Relaxed structures from a DFT study of interstitial Hf inside the layer in free-standing monolayer 1T-HfSe2

They can include metastable forms and reference structures, such as a clean host or a free molecule. Learned potentials proposed many of the starting structures, and made any amorphous part.

A slab (Hf37Se72, net moment 2 μB), relaxed in r2SCAN+rVV10:
109
Lattice="22.5286 0 0 -11.2643 19.5103 0 0 0 19" pbc="T T F"
Hf 9.383 18.422 7.461
Se 20.652 1.301 8.195
Se 7.313 17.229 8.192
Se 11.456 17.233 8.194
Se 1.853 1.069 8.328
Se 16.92 1.068 8.324
Se 9.386 14.12 8.323
Se 5.634 1.078 8.363
Se 9.386 1.079 8.38
Se 13.138 1.077 8.361
Se 3.751 4.338 8.363
Se 7.509 4.334 8.371
Se 11.263 4.334 8.37
Se 15.022 4.338 8.36
Se -0.003 4.369 8.365
Se 18.777 4.369 8.363
Se -1.878 7.599 8.393
Se 1.88 7.597 8.384
Se 5.628 7.588 8.379
Se 9.386 7.586 8.369
Se 13.144 7.588 8.377
Se 16.892 7.597 8.383
Se -3.755 10.839 8.402
Se -0.002 10.839 8.403
Se 3.746 10.83 8.384
Se 7.503 10.839 8.36
Se 11.269 10.84 8.359
Se 15.026 10.83 8.383
Se -5.622 14.084 8.394
Se -1.878 14.089 8.404
Se 1.865 14.083 8.394
Se 5.597 14.074 8.363
Se 13.174 14.077 8.363
Se -7.481 17.322 8.365
Se -3.744 17.339 8.386
Se -0.012 17.339 8.385
Se 3.723 17.32 8.364
Hf 7.504 0.002 9.939
Hf 11.27 0.002 9.938
Hf 1.859 3.234 9.897
Hf 5.621 3.245 9.916
Hf 13.152 3.245 9.913
Hf 16.915 3.23 9.894
Hf 9.387 3.25 9.928
Hf 0.013 6.516 9.937
Hf 3.754 6.497 9.938
Hf 7.509 6.504 9.927
Hf 11.265 6.504 9.926
Hf 15.019 6.496 9.936
Hf 18.758 6.515 9.936
Hf 5.637 9.759 9.937
Hf 9.386 9.768 9.912
Hf 13.135 9.758 9.935
Hf 3.75 12.988 9.938
Hf 7.515 13.033 9.893
Hf 11.256 13.033 9.893
Hf 15.022 12.987 9.936
Hf -5.614 16.263 9.938
Hf 1.858 16.262 9.938
Hf 9.385 16.358 9.857
Hf -7.533 19.502 9.898
Hf 3.779 19.501 9.895
Hf 7.594 19.457 9.858
Hf 11.182 19.461 9.862
Hf -1.879 3.323 9.975
Hf -1.879 9.756 9.958
Hf 1.878 9.754 9.961
Hf 16.893 9.753 9.959
Hf -3.754 13.004 9.959
Hf -0.003 13.004 9.959
Hf -9.326 16.222 9.975
Hf 5.569 16.222 9.974
Hf -1.878 16.259 9.962
Se -0.021 2.127 11.427
Se 18.794 2.126 11.424
Se 7.532 15.211 11.425
Se 11.239 15.212 11.424
Se -9.431 18.428 11.428
Se 5.675 18.427 11.426
Se 3.732 2.154 11.459
Se 7.501 2.172 11.483
Se 11.273 2.172 11.482
Se 15.042 2.153 11.457
Se -1.879 5.433 11.511
Se 1.875 5.396 11.48
Se 5.632 5.409 11.483
Se 9.387 5.419 11.483
Se 13.141 5.408 11.481
Se 16.898 5.395 11.478
Se -3.759 8.666 11.511
Se 0.002 8.666 11.512
Se 3.765 8.665 11.498
Se 7.518 8.676 11.481
Se 11.254 8.676 11.48
Se 15.007 8.664 11.496
Se -5.638 11.921 11.512
Se -1.879 11.921 11.518
Se 1.881 11.921 11.513
Se 5.651 11.936 11.479
Se 9.386 11.949 11.455
Se 13.121 11.936 11.478
Se -7.498 15.166 11.512
Se -3.758 15.177 11.513
Se 0.001 15.178 11.514
Se 3.741 15.166 11.512
Se -5.654 18.435 11.481
Se -1.878 18.437 11.5
Se 1.898 18.436 11.48
Se 9.386 18.425 11.539

A slab (Hf37Se72, net moment 2 μB), relaxed in HSE06:
109
Lattice="22.623 0 0 -11.3115 19.5921 0 0 0 19" pbc="T T F"
Hf 9.426 18.503 7.455
Se 20.739 1.309 8.191
Se 7.349 17.303 8.19
Se 11.504 17.304 8.192
Se 1.861 1.073 8.326
Se 16.992 1.073 8.325
Se 9.426 14.178 8.326
Se 5.657 1.081 8.364
Se 9.426 1.083 8.381
Se 13.196 1.081 8.363
Se -0.007 4.388 8.369
Se 3.766 4.357 8.364
Se 7.541 4.353 8.371
Se 11.312 4.353 8.371
Se 15.087 4.357 8.363
Se 18.86 4.387 8.369
Se -1.885 7.631 8.398
Se 1.888 7.63 8.388
Se 5.652 7.621 8.38
Se 9.426 7.619 8.371
Se 13.201 7.621 8.38
Se 16.965 7.63 8.387
Se -3.77 10.885 8.407
Se 0 10.885 8.407
Se 3.762 10.877 8.388
Se 7.535 10.886 8.364
Se 11.318 10.886 8.364
Se 15.091 10.877 8.388
Se -5.645 14.143 8.399
Se -1.885 14.148 8.407
Se 1.875 14.143 8.398
Se 5.623 14.137 8.37
Se 13.23 14.138 8.37
Se -7.514 17.391 8.37
Se -3.76 17.411 8.389
Se -0.011 17.411 8.389
Se 3.744 17.392 8.369
Hf 9.427 16.441 9.845
Hf 7.642 19.532 9.844
Hf 11.213 19.533 9.845
Hf 7.535 0.003 9.941
Hf 11.319 0.003 9.94
Hf 1.863 3.242 9.898
Hf 16.99 3.241 9.898
Hf 5.644 3.258 9.915
Hf 9.426 3.264 9.929
Hf 13.209 3.258 9.915
Hf 0.015 6.541 9.942
Hf 3.77 6.522 9.94
Hf 7.54 6.53 9.928
Hf 11.312 6.531 9.928
Hf 15.083 6.522 9.94
Hf 18.838 6.541 9.941
Hf 5.662 9.8 9.94
Hf 9.426 9.809 9.915
Hf 13.19 9.799 9.94
Hf 3.769 13.044 9.943
Hf 15.084 13.044 9.943
Hf 7.549 13.091 9.9
Hf 11.304 13.091 9.899
Hf -5.639 16.333 9.944
Hf 1.869 16.333 9.943
Hf -7.571 19.582 9.899
Hf 3.801 19.582 9.898
Hf -1.885 3.328 9.986
Hf -1.885 9.797 9.962
Hf 1.888 9.795 9.965
Hf 16.965 9.794 9.965
Hf -3.769 13.06 9.963
Hf -0.001 13.06 9.963
Hf -9.373 16.295 9.987
Hf -1.885 16.329 9.966
Hf 5.603 16.296 9.985
Se -0.02 2.131 11.428
Se 18.873 2.13 11.428
Se 7.571 15.278 11.429
Se 11.282 15.277 11.429
Se -9.475 18.509 11.429
Se 5.705 18.509 11.428
Se 3.747 2.163 11.46
Se 7.532 2.182 11.485
Se 11.321 2.182 11.485
Se 15.106 2.163 11.459
Se 1.884 5.417 11.483
Se 5.656 5.431 11.485
Se 9.426 5.442 11.486
Se 13.196 5.431 11.484
Se 16.969 5.417 11.483
Se -1.885 5.455 11.516
Se -3.773 8.702 11.517
Se 0.003 8.703 11.517
Se 3.782 8.7 11.502
Se 7.551 8.712 11.485
Se 11.302 8.712 11.485
Se 15.071 8.7 11.502
Se -5.661 11.971 11.518
Se -1.885 11.972 11.523
Se 1.891 11.972 11.518
Se 5.676 11.986 11.484
Se 9.426 11.999 11.46
Se 13.176 11.986 11.484
Se -7.529 15.231 11.517
Se -3.772 15.242 11.518
Se 0.003 15.243 11.518
Se 3.76 15.231 11.517
Se -5.678 18.515 11.484
Se -1.885 18.516 11.503
Se 1.908 18.515 11.484
Se 9.426 18.503 11.545

A slab (Hf37Se72, charge +2), relaxed in HSE06:
109
Lattice="22.623 0 0 -11.3115 19.5921 0 0 0 19" pbc="T T F"
Se 20.391 1.455 7.526
Se 11.459 16.929 7.535
Se 7.627 17.462 7.737
Se 16.84 1.203 7.808
Se 9.464 13.981 7.817
Se 5.696 14.117 7.814
Se 1.9 14.158 7.834
Se 3.763 17.464 7.811
Se 13.155 1.132 7.928
Se 18.798 4.454 7.943
Se -1.892 7.634 7.914
Se 1.904 7.602 7.948
Se 16.911 7.632 7.945
Se 7.56 10.827 7.933
Se -3.784 10.878 7.902
Se 0.012 10.885 7.878
Se 3.8 10.859 7.888
Se -5.649 14.138 7.924
Se -1.881 14.161 7.881
Se -0.009 17.451 7.889
Se 9.392 1.115 7.999
Se 11.258 4.351 8.021
Se 15.027 4.386 7.957
Se 5.664 7.577 7.998
Se 9.397 7.576 8.024
Se 13.154 7.597 7.996
Se 11.312 10.823 7.967
Se 15.063 10.833 7.951
Se 13.257 14.053 7.957
Se -3.778 17.438 7.955
Se 5.579 1.081 8.138
Se 0.058 4.325 8.051
Se 3.728 4.289 8.135
Se 7.47 4.313 8.097
Se -7.537 17.475 8.06
Hf 10.735 19.258 8.193
Se 1.662 0.958 8.477
Hf 18.711 0.113 9.215
Hf 9.453 16.148 9.221
Hf 5.676 16.339 9.28
Hf 15.038 0.013 9.433
Hf -1.882 9.836 9.447
Hf 1.899 9.834 9.45
Hf 7.531 13.017 9.44
Hf 0.024 13.075 9.411
Hf 3.783 13.077 9.386
Hf 1.906 16.33 9.385
Hf 11.312 0 9.501
Hf 13.158 3.273 9.548
Hf 16.89 3.339 9.497
Hf -1.97 3.412 9.494
Hf 15.046 6.548 9.55
Hf -3.817 6.612 9.495
Hf -0.025 6.634 9.494
Hf -5.655 9.796 9.501
Hf 5.656 9.796 9.503
Hf -7.494 12.98 9.507
Hf -3.733 13.044 9.452
Hf 11.337 12.958 9.509
Hf -9.341 16.181 9.507
Hf -5.578 16.254 9.504
Hf -1.845 16.319 9.454
Hf 9.407 3.262 9.617
Hf 7.529 6.515 9.618
Hf 11.288 6.517 9.592
Hf 3.781 6.575 9.564
Hf 9.414 9.758 9.555
Hf 13.194 9.756 9.556
Hf -3.725 19.579 9.568
Hf 5.636 3.253 9.722
Hf 1.86 3.444 9.779
Hf -7.399 19.479 9.784
Se 9.65 18.635 10.523
Hf 0.577 0.334 10.807
Se 18.849 2.117 10.941
Se 3.842 15.28 10.906
Se 7.585 15.304 10.867
Se 5.734 18.511 10.863
Se 15.091 2.154 11.046
Se -1.945 5.539 11.045
Se 0 8.769 11.037
Se -1.842 11.996 11.007
Se 1.915 12.016 10.98
Se 5.648 12.015 11.006
Se -3.715 15.207 11.044
Se 0.054 15.241 10.981
Se 11.255 15.267 10.951
Se 1.92 18.477 11.003
Se 11.322 2.14 11.113
Se 13.193 5.431 11.121
Se 16.961 5.454 11.078
Se 7.513 8.733 11.117
Se 11.3 8.707 11.126
Se 15.097 8.714 11.1
Se -3.751 8.759 11.051
Se 3.752 8.764 11.072
Se -5.599 11.96 11.057
Se 9.409 11.991 11.055
Se 13.204 11.959 11.089
Se -7.486 15.138 11.058
Se -1.843 18.46 11.074
Se 7.549 2.128 11.191
Se 9.413 5.434 11.17
Se 5.616 5.474 11.19
Se 1.848 5.61 11.186
Se -5.528 18.39 11.193
Se 3.684 2.129 11.264
Se -0.148 2.663 11.466
Se -9.079 18.137 11.474

A slab (Hf37Se72, charge +1, net moment 1 μB), relaxed in HSE06:
109
Lattice="22.623 0 0 -11.3115 19.5921 0 0 0 19" pbc="T T F"
Se 20.39 1.454 7.538
Se 11.453 16.933 7.53
Se 7.623 17.465 7.749
Se 16.842 1.202 7.826
Se 9.461 13.985 7.819
Se 5.697 14.122 7.813
Se 1.902 14.16 7.829
Se 3.766 17.467 7.815
Se 13.159 1.135 7.933
Se -1.894 7.632 7.915
Se 1.903 7.601 7.939
Se 16.911 7.629 7.946
Se 7.562 10.828 7.928
Se 15.064 10.83 7.943
Se -3.784 10.876 7.897
Se 0.011 10.883 7.863
Se 3.801 10.861 7.884
Se -5.647 14.136 7.91
Se 13.256 14.05 7.942
Se -1.88 14.16 7.862
Se -3.776 17.44 7.937
Se -0.004 17.455 7.885
Se 9.399 1.119 7.997
Se 11.263 4.352 8.025
Se 15.03 4.386 7.974
Se 18.796 4.454 7.95
Se 5.668 7.579 7.996
Se 9.401 7.577 8.023
Se 13.157 7.595 8.005
Se 11.314 10.822 7.968
Se -7.535 17.476 8.047
Se 5.58 1.083 8.121
Se 0.054 4.328 8.054
Se 3.727 4.291 8.123
Se 7.477 4.317 8.095
Hf 10.733 19.258 8.203
Se 1.662 0.961 8.47
Hf 18.706 0.109 9.234
Hf 9.447 16.145 9.227
Hf 5.67 16.335 9.293
Hf 15.034 0.014 9.447
Hf -1.883 9.837 9.442
Hf 1.896 9.835 9.443
Hf -3.734 13.043 9.44
Hf 7.529 13.012 9.441
Hf 0.022 13.074 9.401
Hf 3.78 13.075 9.382
Hf -1.847 16.316 9.442
Hf 1.901 16.328 9.383
Hf 11.312 0 9.503
Hf 16.891 3.339 9.515
Hf -1.972 3.417 9.503
Hf -3.819 6.616 9.503
Hf -0.025 6.635 9.492
Hf -5.656 9.796 9.501
Hf 5.656 9.796 9.5
Hf -7.492 12.977 9.497
Hf 11.337 12.959 9.507
Hf -9.338 16.176 9.494
Hf -5.579 16.253 9.487
Hf 9.41 3.264 9.621
Hf 13.159 3.275 9.562
Hf 7.532 6.518 9.62
Hf 11.29 6.519 9.602
Hf 15.046 6.549 9.563
Hf 3.782 6.58 9.559
Hf 9.416 9.759 9.557
Hf 13.194 9.756 9.559
Hf -3.722 19.578 9.558
Hf 5.641 3.257 9.71
Hf 1.865 3.448 9.775
Hf -7.393 19.482 9.77
Se 9.653 18.633 10.533
Hf 0.583 0.336 10.802
Se 3.835 15.275 10.908
Se 7.585 15.301 10.879
Se 11.259 15.264 10.946
Se 5.732 18.509 10.883
Se 18.849 2.118 10.954
Se -0.003 8.77 11.032
Se -1.846 11.997 10.997
Se 1.911 12.015 10.978
Se 5.644 12.013 11.004
Se -7.485 15.138 11.05
Se -3.719 15.205 11.029
Se 0.049 15.239 10.978
Se 1.913 18.473 11.007
Se 11.317 2.138 11.119
Se 15.089 2.152 11.067
Se 13.192 5.433 11.14
Se -1.943 5.542 11.057
Se 16.96 5.457 11.091
Se 7.511 8.732 11.116
Se 11.3 8.71 11.137
Se 15.096 8.717 11.105
Se -3.752 8.763 11.058
Se 3.75 8.765 11.071
Se -5.6 11.964 11.055
Se 9.409 11.992 11.061
Se 13.205 11.961 11.085
Se -1.848 18.457 11.071
Se 7.545 2.126 11.189
Se 9.409 5.433 11.174
Se 5.614 5.472 11.189
Se 1.85 5.609 11.182
Se -5.53 18.389 11.178
Se 3.687 2.128 11.253
Se -0.142 2.662 11.47
Se -9.077 18.136 11.464

A slab (Hf37Se72, charge +2), relaxed in rev-vdW-DF2:
109
Lattice="22.4991 0 0 -11.2495 19.4848 0 0 0 19" pbc="T T F"
Se 20.264 1.45 7.502
Se 11.387 16.827 7.502
Se 7.593 17.374 7.722
Se 16.739 1.213 7.802
Se 0.012 10.822 7.825
Se 3.789 10.794 7.849
Se 9.419 13.892 7.801
Se 5.679 14.038 7.785
Se -1.871 14.084 7.824
Se 1.898 14.086 7.783
Se -0.007 17.37 7.848
Se 3.747 17.385 7.786
Se 13.085 1.14 7.924
Se 18.69 4.429 7.942
Se -1.889 7.583 7.883
Se 1.893 7.551 7.91
Se 16.807 7.582 7.94
Se -3.775 10.81 7.862
Se 7.529 10.762 7.923
Se 14.97 10.764 7.939
Se 13.18 13.972 7.939
Se -5.627 14.057 7.881
Se -3.763 17.35 7.909
Se 9.343 1.121 7.979
Se 0.054 4.292 8.03
Se 11.199 4.331 8.033
Se 14.94 4.365 7.969
Se 5.641 7.531 7.979
Se 9.35 7.533 8.033
Se 13.077 7.55 8.008
Se 11.25 10.756 7.968
Se -7.506 17.387 8.029
Se 5.548 1.087 8.111
Se 3.715 4.262 8.111
Se 7.434 4.293 8.094
Hf 10.649 19.14 8.191
Se 1.641 0.949 8.456
Hf 18.594 0.124 9.226
Hf 9.404 16.041 9.225
Hf 5.663 16.26 9.262
Hf 14.954 0.013 9.447
Hf -1.869 9.785 9.416
Hf 1.896 9.789 9.416
Hf 7.488 12.944 9.446
Hf -3.71 12.973 9.415
Hf 0.028 13.006 9.367
Hf 3.769 13.017 9.359
Hf -1.824 16.232 9.415
Hf 1.907 16.241 9.359
Hf 11.25 0 9.498
Hf 16.785 3.322 9.524
Hf -1.96 3.395 9.502
Hf -3.797 6.577 9.5
Hf -0.02 6.608 9.478
Hf -5.624 9.743 9.499
Hf 5.624 9.742 9.498
Hf -7.452 12.908 9.498
Hf 11.27 12.876 9.522
Hf -9.29 16.091 9.501
Hf -5.537 16.163 9.475
Hf 9.341 3.245 9.636
Hf 13.073 3.253 9.581
Hf 3.761 6.54 9.551
Hf 7.481 6.468 9.636
Hf 11.222 6.479 9.628
Hf 14.96 6.512 9.582
Hf 9.354 9.695 9.58
Hf 13.12 9.699 9.581
Hf -3.704 19.472 9.55
Hf 5.585 3.226 9.734
Hf 1.845 3.441 9.772
Hf -7.346 19.363 9.772
Se 9.605 18.537 10.541
Hf 0.595 0.344 10.803
Se 3.815 15.193 10.902
Se 7.534 15.223 10.885
Se 5.701 18.398 10.886
Se 18.753 2.099 10.972
Se 0 8.729 11.029
Se -1.827 11.936 10.988
Se 1.899 11.952 10.962
Se 5.607 11.954 11.017
Se -3.69 15.121 11.028
Se 0.05 15.154 10.962
Se 11.194 15.192 10.97
Se 1.906 18.364 11.018
Se 11.256 2.116 11.147
Se 15.011 2.135 11.089
Se 16.876 5.429 11.117
Se -1.931 5.514 11.061
Se -3.719 8.722 11.059
Se 3.72 8.723 11.072
Se 7.46 8.69 11.147
Se 15.025 8.675 11.135
Se -5.556 11.904 11.058
Se 9.355 11.933 11.088
Se 13.139 11.901 11.116
Se -7.439 15.056 11.059
Se -1.836 18.345 11.072
Se 7.503 2.101 11.211
Se 5.571 5.448 11.211
Se 9.351 5.399 11.212
Se 13.121 5.401 11.172
Se 1.831 5.592 11.197
Se 11.238 8.663 11.171
Se -5.491 18.275 11.196
Se 3.66 2.113 11.277
Se -0.135 2.658 11.498
Se -9.017 18.039 11.497

A slab (Hf37Se72, charge +1, net moment 1 μB), relaxed in rev-vdW-DF2:
109
Lattice="22.4991 0 0 -11.2495 19.4848 0 0 0 19" pbc="T T F"
Se 20.264 1.445 7.513
Se 11.382 16.823 7.511
Se 7.596 17.375 7.741
Se 16.745 1.204 7.811
Se 0.012 10.824 7.83
Se 9.415 13.899 7.814
Se 5.677 14.041 7.796
Se -1.87 14.082 7.83
Se 1.898 14.085 7.797
Se 3.75 17.379 7.794
Se 13.087 1.136 7.919
Se 18.688 4.431 7.934
Se -1.887 7.589 7.885
Se 1.895 7.558 7.907
Se 16.81 7.585 7.931
Se -3.77 10.814 7.87
Se 3.788 10.8 7.858
Se 7.528 10.766 7.921
Se 14.973 10.766 7.932
Se 13.18 13.969 7.936
Se -5.622 14.056 7.886
Se -3.757 17.346 7.907
Se -0.002 17.365 7.857
Se 9.348 1.119 7.975
Se 0.05 4.301 8.022
Se 11.2 4.33 8.019
Se 14.943 4.365 7.964
Se 5.643 7.537 7.977
Se 9.349 7.535 8.02
Se 13.079 7.552 8.001
Se 11.251 10.759 7.967
Se -7.5 17.378 8.023
Se 5.555 1.086 8.093
Se 3.718 4.267 8.093
Se 7.437 4.294 8.084
Hf 10.645 19.133 8.207
Se 1.643 0.947 8.438
Hf 18.589 0.116 9.246
Hf 9.394 16.04 9.249
Hf 5.652 16.253 9.283
Hf -1.872 9.785 9.425
Hf 1.89 9.787 9.426
Hf -3.711 12.971 9.426
Hf 0.025 13.004 9.383
Hf 3.763 13.01 9.372
Hf -1.829 16.228 9.425
Hf 1.899 16.239 9.371
Hf 11.25 0 9.499
Hf 14.949 0.015 9.451
Hf 16.789 3.324 9.522
Hf -1.961 3.397 9.499
Hf 3.762 6.546 9.547
Hf -3.799 6.58 9.499
Hf -0.023 6.607 9.476
Hf -5.625 9.743 9.5
Hf 5.625 9.742 9.501
Hf -7.452 12.906 9.5
Hf 7.488 12.938 9.454
Hf 11.273 12.879 9.524
Hf -9.29 16.091 9.499
Hf -5.54 16.161 9.477
Hf -3.699 19.469 9.547
Hf 9.35 3.246 9.628
Hf 13.078 3.257 9.573
Hf 7.486 6.475 9.63
Hf 11.225 6.481 9.617
Hf 14.961 6.514 9.573
Hf 9.36 9.698 9.576
Hf 13.121 9.7 9.575
Hf 5.597 3.232 9.717
Hf 1.855 3.444 9.751
Hf -7.338 19.368 9.752
Se 9.608 18.538 10.561
Hf 0.609 0.348 10.794
Se 3.812 15.191 10.916
Se 7.531 15.218 10.908
Se 5.695 18.399 10.906
Se 18.75 2.107 10.975
Se -0.002 8.725 11.034
Se -1.83 11.933 10.999
Se 1.9 11.95 10.981
Se 5.607 11.948 11.025
Se -3.693 15.12 11.034
Se 0.05 15.155 10.98
Se 11.2 15.185 10.977
Se 1.902 18.367 11.023
Se 11.253 2.119 11.141
Se 15.007 2.138 11.091
Se 16.871 5.429 11.113
Se -1.932 5.516 11.063
Se -3.724 8.719 11.068
Se 3.722 8.718 11.08
Se 7.461 8.685 11.143
Se 15.02 8.671 11.13
Se -5.56 11.9 11.069
Se 9.355 11.927 11.094
Se 13.137 11.897 11.115
Se -7.438 15.055 11.064
Se -1.837 18.349 11.079
Se 7.5 2.105 11.205
Se 5.572 5.443 11.205
Se 9.352 5.399 11.203
Se 13.12 5.402 11.169
Se 1.833 5.584 11.187
Se 11.238 8.66 11.17
Se -5.494 18.28 11.187
Se 3.653 2.109 11.258
Se -0.134 2.658 11.485
Se -9.01 18.038 11.489

A slab (Hf37Se72, net moment 2 μB), relaxed in rev-vdW-DF2:
109
Lattice="22.4991 0 0 -11.2495 19.4848 0 0 0 19" pbc="T T F"
Se 20.262 1.443 7.511
Se 11.381 16.828 7.512
Se 7.589 17.372 7.744
Se 16.742 1.202 7.813
Se 0.011 10.825 7.831
Se 9.412 13.898 7.812
Se 5.673 14.043 7.799
Se -1.869 14.082 7.831
Se 1.896 14.084 7.799
Se 3.749 17.377 7.799
Se 13.085 1.132 7.914
Se 18.686 4.431 7.935
Se -1.89 7.59 7.886
Se 1.891 7.559 7.907
Se 16.808 7.584 7.93
Se -3.771 10.812 7.873
Se 3.783 10.801 7.858
Se 7.523 10.766 7.914
Se 14.972 10.764 7.93
Se 13.181 13.966 7.934
Se -5.621 14.052 7.886
Se -3.757 17.343 7.907
Se -0.003 17.36 7.858
Se 9.347 1.115 7.967
Se 0.047 4.303 8.025
Se 11.198 4.326 8.008
Se 14.941 4.363 7.962
Se 5.639 7.537 7.967
Se 9.346 7.535 8.008
Se 13.078 7.55 7.992
Se 11.25 10.757 7.961
Se -7.5 17.374 8.025
Se 5.552 1.081 8.085
Se 3.712 4.267 8.085
Se 7.437 4.293 8.072
Hf 10.643 19.136 8.213
Se 1.644 0.949 8.438
Hf 18.585 0.116 9.25
Hf 9.394 16.037 9.25
Hf 5.652 16.253 9.294
Hf -1.865 9.792 9.427
Hf 1.894 9.792 9.429
Hf -3.702 12.973 9.427
Hf 0.03 13.007 9.39
Hf 3.765 13.011 9.377
Hf -1.823 16.229 9.429
Hf 1.901 16.239 9.377
Hf 11.249 0 9.499
Hf 14.944 0.015 9.454
Hf 16.783 3.325 9.522
Hf -1.965 3.405 9.499
Hf -3.802 6.585 9.5
Hf -0.022 6.613 9.477
Hf 3.765 6.55 9.544
Hf -5.625 9.742 9.501
Hf 5.625 9.742 9.498
Hf -7.447 12.899 9.5
Hf 7.485 12.934 9.454
Hf 11.272 12.872 9.522
Hf -9.283 16.08 9.5
Hf -5.533 16.159 9.477
Hf -3.694 19.47 9.544
Hf 9.349 3.245 9.62
Hf 13.072 3.256 9.57
Hf 7.485 6.474 9.619
Hf 11.22 6.478 9.608
Hf 14.952 6.511 9.573
Hf 9.356 9.693 9.57
Hf 13.115 9.693 9.573
Hf 5.598 3.232 9.703
Hf 1.856 3.447 9.751
Hf -7.336 19.368 9.751
Se 9.606 18.536 10.563
Hf 0.607 0.35 10.787
Se 3.813 15.191 10.925
Se 7.536 15.216 10.914
Se 5.696 18.403 10.914
Se 18.75 2.111 10.975
Se 0.001 8.728 11.038
Se -1.827 11.935 11.008
Se 5.61 11.947 11.03
Se 1.905 11.95 10.99
Se -3.69 15.121 11.038
Se 0.052 15.159 10.99
Se 11.203 15.182 10.975
Se 1.902 18.369 11.03
Se 11.253 2.124 11.14
Se 15.006 2.141 11.092
Se 16.871 5.432 11.115
Se -1.93 5.518 11.065
Se -3.722 8.721 11.071
Se 3.727 8.719 11.084
Se 7.466 8.683 11.14
Se 15.021 8.672 11.128
Se -5.558 11.901 11.071
Se 9.358 11.925 11.092
Se 13.139 11.894 11.115
Se -7.435 15.054 11.065
Se -1.835 18.353 11.084
Se 7.501 2.109 11.199
Se 5.577 5.442 11.199
Se 9.353 5.4 11.199
Se 13.118 5.402 11.168
Se 1.838 5.587 11.187
Se 11.238 8.659 11.168
Se -5.492 18.282 11.187
Se 3.661 2.114 11.255
Se -0.132 2.658 11.489
Se -9.013 18.041 11.489
